Relaxed surfaces of HfN15CaY14O (P4mm)

Miller indices refer to the conventional cell with roughly a = 3.4 Å, c = 38.9 Å. A slab's termination, or an adsorbate's site, needn't be the most stable one. Unless it was free, the lattice is the bulk crystal's, which may come from another functional.

A (100) slab with Ca3HfN8Y10O4 beyond the crystal's formula (Ca6Hf4N53O7Y52), relaxed in r2SCAN+rVV10:
122
Lattice="3.4307 0 0 0 38.8883 0 0 0 35.8841" pbc="T T F"
O 1.715 2.809 9.152
Ca 0 4.128 9.342
Y 1.715 2.169 11.203
O 1.715 4.423 11.208
Y 1.715 12.243 11.208
Ca 0 5.002 12.605
N 0 12.228 12.569
N 0 2.111 12.781
Y 0 9.452 12.828
Y 0 15.02 12.771
Y 0 24.368 12.843
Y 0 29.167 12.842
Y 0 19.585 12.869
N 0 22.023 12.939
N 0 26.88 12.926
N 0 31.772 12.941
Y 0 33.997 12.88
N 0 17.235 13.003
N 0 7.338 13.103
N 0 36.669 13.083
Hf 0 38.666 13.07
N 1.715 14.704 14.344
N 1.715 29.237 14.349
N 1.715 9.764 14.399
N 1.715 19.587 14.385
Y 1.715 21.994 14.426
N 1.715 24.408 14.352
Y 1.715 26.805 14.414
Y 1.715 31.629 14.42
N 1.715 34.088 14.398
Y 1.715 2.386 14.498
Y 1.715 7.173 14.515
Y 1.715 12.214 14.488
Y 1.715 17.194 14.503
O 1.715 4.735 14.556
Y 1.715 36.457 14.552
N 1.715 38.883 14.671
N 0 12.229 16.146
N 0 2.227 16.237
Ca 0 4.829 16.215
Y 0 9.701 16.216
Y 0 14.69 16.215
Y 0 24.402 16.238
N 0 26.828 16.248
Y 0 29.213 16.235
Hf 0 0 16.263
N 0 7.314 16.305
N 0 17.124 16.269
Y 0 19.586 16.257
N 0 21.992 16.257
N 0 31.679 16.254
Y 0 34.01 16.259
N 0 36.685 16.3
N 1.715 0.034 17.942
Y 1.715 2.387 17.942
O 1.715 4.747 17.942
Y 1.715 7.279 17.942
N 1.715 9.774 17.942
Y 1.715 12.204 17.942
N 1.715 14.64 17.942
Y 1.715 17.114 17.942
N 1.715 19.562 17.942
Y 1.715 21.997 17.942
N 1.715 24.409 17.942
Y 1.715 26.815 17.942
N 1.715 29.242 17.942
Y 1.715 31.627 17.942
N 1.715 34.107 17.942
Y 1.715 36.526 17.942
Hf 0 0 19.621
N 0 2.227 19.647
N 0 7.314 19.579
N 0 17.124 19.615
Y 0 19.586 19.628
N 0 21.992 19.627
Y 0 24.402 19.647
N 0 26.828 19.636
Y 0 29.213 19.649
N 0 31.679 19.63
Y 0 34.01 19.625
N 0 36.685 19.584
Ca 0 4.829 19.669
Y 0 9.701 19.668
N 0 12.229 19.738
Y 0 14.69 19.669
N 1.715 38.883 21.213
O 1.715 4.735 21.328
Y 1.715 36.457 21.332
Y 1.715 2.386 21.386
Y 1.715 7.173 21.369
Y 1.715 12.214 21.396
Y 1.715 17.194 21.382
N 1.715 9.764 21.485
N 1.715 14.704 21.54
N 1.715 19.587 21.499
Y 1.715 21.994 21.458
N 1.715 24.408 21.532
Y 1.715 26.805 21.471
N 1.715 29.237 21.535
Y 1.715 31.629 21.464
N 1.715 34.088 21.486
N 0 7.338 22.781
N 0 36.669 22.801
Hf 0 38.666 22.814
N 0 17.235 22.881
N 0 22.023 22.945
N 0 31.772 22.943
Y 0 19.585 23.015
Y 0 24.368 23.041
N 0 26.88 22.958
Y 0 29.167 23.042
Y 0 33.997 23.004
N 0 2.111 23.103
Y 0 9.452 23.056
Y 0 15.02 23.113
Ca 0 5.002 23.279
N 0 12.228 23.315
Y 1.715 2.169 24.682
O 1.715 4.423 24.676
Y 1.715 12.243 24.676
Ca 0 4.128 26.542
O 1.715 2.809 26.732

A (100) slab with Ca3HfN10Y8O4 beyond the crystal's formula (Ca6Hf4N55O7Y50), relaxed in r2SCAN+rVV10:
122
Lattice="3.4307 0 0 0 38.8883 0 0 0 35.8841" pbc="T T F"
O 1.715 2.884 9.11
Ca 0 4.179 9.345
Y 1.715 2.126 11.144
O 1.715 4.547 11.163
N 1.715 38.815 11.576
Ca 0 5.02 12.553
Hf 0 38.583 12.603
N 0 2.149 12.761
Y 0 9.717 12.918
Y 0 14.606 12.879
N 0 17.182 12.939
Y 0 19.498 12.863
N 0 22.028 12.932
Y 0 24.38 12.857
N 0 26.864 12.93
Y 0 29.265 12.858
N 0 31.69 12.947
Y 0 34.157 12.899
N 0 7.53 13.027
N 0 12.33 12.961
N 0 36.458 13.063
Y 1.715 2.353 14.412
Y 1.715 7.245 14.434
N 1.715 9.773 14.434
Y 1.715 12.194 14.442
N 1.715 14.665 14.389
Y 1.715 17.085 14.417
N 1.715 19.539 14.375
Y 1.715 21.962 14.409
N 1.715 24.405 14.372
Y 1.715 26.83 14.404
N 1.715 29.265 14.379
Y 1.715 31.693 14.412
N 1.715 34.119 14.437
O 1.715 4.777 14.519
Y 1.715 36.557 14.513
N 1.715 0.002 14.827
Hf 0 0.036 16.189
N 0 2.236 16.224
Ca 0 4.823 16.16
Y 0 9.689 16.248
Y 0 14.624 16.247
Y 0 19.516 16.239
Y 0 24.391 16.235
Y 0 29.253 16.234
N 0 7.32 16.282
N 0 12.234 16.266
N 0 17.111 16.257
N 0 21.976 16.255
N 0 26.837 16.257
N 0 31.702 16.268
Y 0 34.101 16.253
N 0 36.652 16.303
N 1.715 0.055 17.942
Y 1.715 2.402 17.942
O 1.715 4.769 17.942
Y 1.715 7.228 17.942
N 1.715 9.733 17.942
Y 1.715 12.166 17.942
N 1.715 14.658 17.942
Y 1.715 17.078 17.942
N 1.715 19.535 17.942
Y 1.715 21.958 17.942
N 1.715 24.401 17.942
Y 1.715 26.825 17.942
N 1.715 29.262 17.942
Y 1.715 31.678 17.942
N 1.715 34.132 17.942
Y 1.715 36.59 17.942
N 0 7.32 19.602
Y 0 9.689 19.636
N 0 12.234 19.618
Y 0 14.624 19.637
N 0 17.111 19.627
Y 0 19.516 19.646
N 0 21.976 19.629
Y 0 24.391 19.649
N 0 26.837 19.628
N 0 31.702 19.617
Y 0 34.101 19.632
N 0 36.652 19.581
Hf 0 0.036 19.695
N 0 2.236 19.66
Ca 0 4.823 19.724
Y 0 29.253 19.651
N 1.715 0.002 21.057
O 1.715 4.777 21.365
Y 1.715 7.245 21.45
N 1.715 9.773 21.45
Y 1.715 12.194 21.442
N 1.715 34.119 21.448
Y 1.715 36.557 21.371
Y 1.715 2.353 21.472
N 1.715 14.665 21.496
Y 1.715 17.085 21.467
N 1.715 19.539 21.509
Y 1.715 21.962 21.475
N 1.715 24.405 21.512
Y 1.715 26.83 21.48
N 1.715 29.265 21.505
Y 1.715 31.693 21.472
N 0 36.458 22.821
N 0 7.53 22.857
N 0 12.33 22.923
N 0 17.182 22.945
N 0 31.69 22.938
Y 0 9.717 22.966
Y 0 14.606 23.005
Y 0 19.498 23.021
N 0 22.028 22.953
Y 0 24.38 23.027
N 0 26.864 22.955
Y 0 29.265 23.026
Y 0 34.157 22.985
N 0 2.149 23.124
Ca 0 5.02 23.332
Hf 0 38.583 23.281
N 1.715 38.815 24.308
Y 1.715 2.126 24.741
O 1.715 4.547 24.721
Ca 0 4.179 26.539
O 1.715 2.884 26.774

A (100) slab with Ca2NY10O3 beyond the crystal's formula (Ca5Hf3N46O6Y52), relaxed in r2SCAN+rVV10:
112
Lattice="3.4307 0 0 0 38.8883 0 0 0 32.4534" pbc="T T F"
O 1.715 3.068 9.247
Ca 0 4.441 9.276
Y 0 24.431 9.496
N 1.715 24.288 10.912
Y 1.715 7.372 11.138
Y 1.715 11.834 11.091
Y 1.715 21.859 11.072
Y 1.715 27.123 11.054
Y 1.715 31.475 11.112
Y 1.715 2.21 11.158
O 1.715 5.031 11.175
Y 1.715 17.061 11.173
Y 1.715 36.739 11.224
N 1.715 9.71 11.311
N 1.715 29.348 11.307
N 1.715 38.878 11.619
N 0 12.139 12.615
N 0 21.869 12.638
N 0 31.753 12.625
Ca 0 4.857 12.728
N 0 7.289 12.702
N 0 17.017 12.652
N 0 26.845 12.657
N 0 2.297 12.752
Y 0 9.658 12.835
Y 0 24.412 12.779
N 0 36.662 12.762
Hf 0 0.037 12.938
Y 0 14.512 12.852
Y 0 19.469 12.929
Y 0 29.265 12.859
Y 0 34.133 12.87
N 1.715 14.546 14.436
N 1.715 24.372 14.442
Y 1.715 2.437 14.542
O 1.715 4.81 14.52
Y 1.715 7.248 14.537
Y 1.715 12.1 14.541
Y 1.715 16.993 14.547
N 1.715 19.471 14.482
Y 1.715 21.952 14.528
Y 1.715 26.813 14.516
N 1.715 29.288 14.549
N 1.715 34.143 14.453
N 1.715 0.074 14.632
N 1.715 9.667 14.557
Y 1.715 31.696 14.551
Y 1.715 36.57 14.566
Hf 0 0.055 16.227
N 0 2.318 16.227
Ca 0 4.828 16.227
N 0 7.232 16.227
Y 0 9.681 16.227
N 0 12.129 16.227
Y 0 14.557 16.227
N 0 17.005 16.227
Y 0 19.466 16.227
N 0 21.934 16.227
Y 0 24.384 16.227
N 0 26.803 16.227
Y 0 29.249 16.227
N 0 31.738 16.227
Y 0 34.152 16.227
N 0 36.672 16.227
N 1.715 0.074 17.822
Y 1.715 2.437 17.911
O 1.715 4.81 17.933
Y 1.715 7.248 17.916
N 1.715 9.667 17.897
Y 1.715 12.1 17.913
Y 1.715 16.993 17.906
Y 1.715 21.952 17.925
Y 1.715 26.813 17.937
N 1.715 29.288 17.904
Y 1.715 31.696 17.902
Y 1.715 36.57 17.888
N 1.715 14.546 18.018
N 1.715 19.471 17.971
N 1.715 24.372 18.012
N 1.715 34.143 18.001
Hf 0 0.037 19.516
Y 0 19.469 19.524
Y 0 9.658 19.618
Y 0 14.512 19.601
Y 0 29.265 19.595
Y 0 34.133 19.583
N 0 2.297 19.701
Ca 0 4.857 19.725
Y 0 24.412 19.674
N 0 36.662 19.691
N 0 7.289 19.752
N 0 12.139 19.838
N 0 17.017 19.801
N 0 21.869 19.815
N 0 26.845 19.797
N 0 31.753 19.828
N 1.715 38.878 20.834
N 1.715 9.71 21.143
N 1.715 29.348 21.147
Y 1.715 36.739 21.229
Y 1.715 2.21 21.295
O 1.715 5.031 21.278
Y 1.715 7.372 21.316
Y 1.715 17.061 21.281
Y 1.715 31.475 21.341
Y 1.715 11.834 21.363
Y 1.715 21.859 21.381
Y 1.715 27.123 21.399
N 1.715 24.288 21.542
Y 0 24.431 22.957
O 1.715 3.068 23.207
Ca 0 4.441 23.178

A (100) slab with CaHfN10Y12O4 beyond the crystal's formula (Ca4Hf4N55O7Y54), relaxed in r2SCAN+rVV10:
124
Lattice="3.4307 0 0 0 38.8883 0 0 0 35.8841" pbc="T T F"
O 1.715 4.423 9.859
Y 1.715 6.205 11.043
Y 1.715 2.796 11.2
Y 1.715 36.813 11.229
N 1.715 0.104 11.575
O 1.715 4.555 12.319
N 0 7.07 12.568
Y 0 9.986 12.717
N 0 36.764 12.722
Hf 0 0.174 12.807
Y 0 14.69 12.847
Y 0 19.5 12.843
Y 0 24.312 12.846
Y 0 33.727 12.752
N 0 2.282 12.898
N 0 12.174 12.948
N 0 17.013 12.932
N 0 21.88 12.927
N 0 26.74 12.939
Y 0 29.117 12.865
N 0 31.542 12.985
Ca 0 4.82 13.471
N 1.715 9.729 14.268
N 1.715 34.059 14.348
Y 1.715 7.411 14.397
Y 1.715 12.24 14.435
N 1.715 14.631 14.358
Y 1.715 17.067 14.415
N 1.715 19.476 14.35
Y 1.715 21.895 14.411
N 1.715 24.311 14.353
Y 1.715 26.722 14.422
N 1.715 29.148 14.381
Y 1.715 31.537 14.483
Y 1.715 36.49 14.502
Y 1.715 2.383 14.623
N 1.715 0.016 14.71
O 1.715 4.695 14.988
N 0 7.379 16.145
Y 0 9.801 16.205
N 0 12.177 16.247
Y 0 14.653 16.241
Y 0 19.48 16.236
Y 0 24.306 16.237
Y 0 34.008 16.208
N 0 36.611 16.195
Hf 0 38.851 16.245
N 0 2.163 16.28
N 0 17.046 16.253
N 0 21.893 16.252
N 0 26.736 16.257
Y 0 29.137 16.253
N 0 31.621 16.261
Ca 0 4.911 16.409
Y 1.715 2.338 17.942
O 1.715 4.795 17.942
Y 1.715 7.412 17.942
N 1.715 9.728 17.942
Y 1.715 12.204 17.942
N 1.715 14.617 17.942
Y 1.715 17.06 17.942
N 1.715 19.473 17.942
Y 1.715 21.892 17.942
N 1.715 24.313 17.942
Y 1.715 26.724 17.942
N 1.715 29.169 17.942
Y 1.715 31.608 17.942
N 1.715 34.083 17.942
Y 1.715 36.465 17.942
N 1.715 38.857 17.942
Ca 0 4.911 19.475
N 0 2.163 19.604
N 0 12.177 19.638
Y 0 14.653 19.643
N 0 17.046 19.631
Y 0 19.48 19.648
N 0 21.893 19.632
Y 0 24.306 19.647
N 0 26.736 19.627
Y 0 29.137 19.631
N 0 31.621 19.623
Hf 0 38.851 19.639
N 0 7.379 19.739
Y 0 9.801 19.68
Y 0 34.008 19.676
N 0 36.611 19.689
O 1.715 4.695 20.896
N 1.715 0.016 21.174
Y 1.715 2.383 21.261
Y 1.715 12.24 21.449
Y 1.715 31.537 21.401
Y 1.715 36.49 21.382
Y 1.715 7.411 21.487
N 1.715 14.631 21.526
Y 1.715 17.067 21.469
N 1.715 19.476 21.534
Y 1.715 21.895 21.474
N 1.715 24.311 21.531
Y 1.715 26.722 21.462
N 1.715 29.148 21.503
N 1.715 34.059 21.537
N 1.715 9.729 21.616
Ca 0 4.82 22.413
N 0 12.174 22.936
N 0 26.74 22.946
N 0 31.542 22.899
N 0 2.282 22.986
Y 0 14.69 23.037
N 0 17.013 22.952
Y 0 19.5 23.041
N 0 21.88 22.958
Y 0 24.312 23.038
Y 0 29.117 23.019
Hf 0 0.174 23.077
Y 0 33.727 23.132
Y 0 9.986 23.168
N 0 36.764 23.163
N 0 7.07 23.316
O 1.715 4.555 23.566
N 1.715 0.104 24.309
Y 1.715 2.796 24.684
Y 1.715 36.813 24.655
Y 1.715 6.205 24.841
O 1.715 4.423 26.026
